Relaxed structures from a DFT study of Si on Ga's site next to interstitial O in InGaZnO4 (P2/m); Ga and Zn ordered in rows

They can include metastable forms, forms that only their symmetry keeps from distorting, and reference structures, such as a clean host or a free molecule. Many lattices were held, and may come from another functional. Learned potentials proposed many of the starting structures, and made any amorphous part.

A supercell with the defect (23 Ga, 24 In, 97 O, 1 Si and 24 Zn atoms, net moment 1 μB), relaxed in HSE06:
169
Lattice="-6.6269 -7.6318 8.5523 -6.6422 7.5823 -8.6074 -3.3892 -9.5682 -8.6349" pbc="T T T"
O -9.721 -1.821 -14.83
O -13.32 -5.777 -12.853
O -6.693 -5.779 -12.782
O -10.003 -0.123 -12.812
O -9.992 -5.764 -12.693
O -11.631 -2.901 -12.708
O -8.309 -2.94 -12.746
O -8.332 2.791 -12.684
In -11.672 -4.832 -11.71
In -8.342 -4.836 -11.666
In -8.318 0.895 -11.658
In -9.994 -2.004 -11.642
In -6.675 -1.967 -11.618
O -11.704 -6.753 -10.71
O -8.375 -1.013 -10.658
O -8.369 -6.727 -10.557
O -6.706 -3.889 -10.632
O -10.011 -3.893 -10.547
Ga -14.999 -6.805 -8.749
Zn -11.681 -6.75 -8.727
Zn -6.687 -3.862 -8.655
Zn -8.34 -0.998 -8.67
Ga -6.732 -9.588 -8.58
Zn -5.008 -6.751 -8.643
Ga -8.378 -6.735 -8.621
Ga -10.025 -3.891 -8.601
Ga -5.032 -0.989 -8.579
Ga -6.673 1.874 -8.592
Ga -8.305 4.74 -8.57
O -13.398 -7.734 -8.425
O -6.778 -7.691 -8.409
O -8.409 -4.857 -8.385
O -10.056 -2.005 -8.42
O -6.699 3.754 -8.381
O -9.977 -7.654 -8.303
O -11.622 -4.821 -8.312
O -6.632 -1.914 -8.287
O -8.274 0.948 -8.298
O -4.999 -4.791 -8.236
O -13.287 -9.664 -6.487
O -6.834 -9.723 -6.482
O -10.053 -3.898 -6.455
O -11.697 -1.052 -6.468
O -9.964 -9.565 -6.363
O -4.945 -8.042 -6.395
O -8.406 -6.755 -6.428
O -13.287 -3.888 -6.364
O -3.348 -3.713 -6.449
O -5.053 -0.986 -6.433
O -6.697 1.865 -6.43
O -8.327 4.758 -6.436
O -15.109 -7.044 -6.322
O -11.621 -6.713 -6.342
O -6.62 -3.776 -6.312
O -8.275 -0.945 -6.346
O -9.907 1.909 -6.339
O -4.898 4.779 -6.282
O -4.114 -6.211 -6.191
Ga -11.658 -4.828 -6.161
Ga -14.872 -10.554 -6.14
Ga -8.401 -10.585 -6.137
Zn -4.982 -10.383 -6.104
Zn -13.308 -7.747 -6.073
Ga -10.011 -7.679 -6.145
Zn -8.336 -4.809 -6.061
Ga -4.951 -4.592 -6.083
Zn -9.986 -1.957 -6.073
Ga -6.66 -1.892 -6.115
Ga -8.297 0.94 -6.146
Zn -11.63 -10.578 -6.042
Zn -6.82 -7.797 -6.03
Zn -3.322 -1.83 -6.005
Zn -4.994 0.951 -6.028
Zn -6.636 3.812 -6.044
Si -3.347 -7.708 -5.927
O -8.366 -10.534 -4.196
O -9.998 -7.692 -4.203
O -11.649 -4.824 -4.219
O -5.041 -4.737 -4.157
O -13.3 -1.982 -4.233
O -6.657 -1.913 -4.18
O -8.296 0.918 -4.207
O -9.996 -13.385 -4.097
O -11.619 -10.543 -4.06
O -13.278 -7.69 -4.08
O -6.664 -7.628 -4.069
O -8.307 -4.788 -4.08
O -9.944 -1.935 -4.092
O -11.6 0.916 -4.099
O -3.32 -1.895 -4.029
O -4.952 0.944 -4.043
In -11.657 -12.458 -3.072
In -8.34 -12.427 -3.122
In -6.671 -9.567 -3.079
In -11.643 -6.724 -3.097
In -8.337 -6.705 -3.077
In -5.026 -6.684 -3.068
In -13.303 -3.87 -3.122
In -9.985 -3.855 -3.095
In -6.675 -3.825 -3.052
In -11.621 -1.006 -3.11
In -8.311 -0.981 -3.064
In -9.939 1.866 -3.127
In -6.635 1.885 -3.069
In -9.994 -9.586 -3.037
In -3.34 -3.823 -3.044
In -4.987 -0.964 -3.013
In -1.669 -0.963 -3.038
In -3.312 1.887 -3.023
O -11.695 -14.368 -2.099
O -6.702 -11.486 -2.079
O -8.337 -8.628 -2.084
O -10.008 -5.771 -2.089
O -3.372 -5.766 -2.078
O -11.655 -2.921 -2.105
O -5.015 -2.894 -2.052
O -6.675 -0.019 -2.067
O -8.297 -14.318 -2.047
O -11.653 -8.619 -1.967
O -5.008 -8.598 -1.957
O -13.3 -5.759 -1.984
O -6.665 -5.748 -1.953
O -8.323 -2.895 -1.962
O -9.961 -0.026 -1.968
O -9.973 -11.514 -1.931
O -1.672 -2.869 -1.916
O -3.305 -0.012 -1.901
Zn -6.699 -11.502 -0.084
Zn -8.328 -8.613 -0.096
Zn -9.976 -5.754 -0.101
Zn -3.342 -5.724 -0.08
Zn -11.611 -2.895 -0.12
Zn -4.994 -2.886 -0.072
Zn -13.231 -0.034 -0.125
Zn -6.645 -0.023 -0.08
Ga -10.011 -11.494 0.009
Ga -5.03 -8.617 -0.007
Ga -6.673 -5.757 -0.013
Ga -8.318 -2.903 -0.016
Ga -9.953 -0.055 -0.022
O -9.918 -15.273 0.066
O -10.05 -9.59 0.114
O -8.348 -1.028 0.15
O -11.696 -6.735 0.163
O -5.055 -6.729 0.188
O -6.712 -3.878 0.175
O -8.405 -12.547 0.263
O -6.627 -9.555 0.286
O -8.273 -6.675 0.28
O -9.917 -3.821 0.29
O -3.264 -3.783 0.32
O -11.548 -0.972 0.292
O -4.957 -0.955 0.254
O -1.678 -0.952 0.257
O -6.684 -5.772 2.138
O -8.234 -8.549 2.238
O -9.894 -5.714 2.25
O -8.327 -2.921 2.15
O -4.938 -2.873 2.266
Ga -6.652 -9.58 2.437
Zn -8.408 -12.553 2.479
Ga -8.28 -6.678 2.459
Zn -4.979 -6.689 2.527
Ga -9.926 -3.837 2.464
Ga -3.278 -3.78 2.453
Zn -6.64 -3.856 2.557
O -8.292 -6.689 4.396
In -6.626 -5.735 5.546
O -6.643 -7.673 6.492
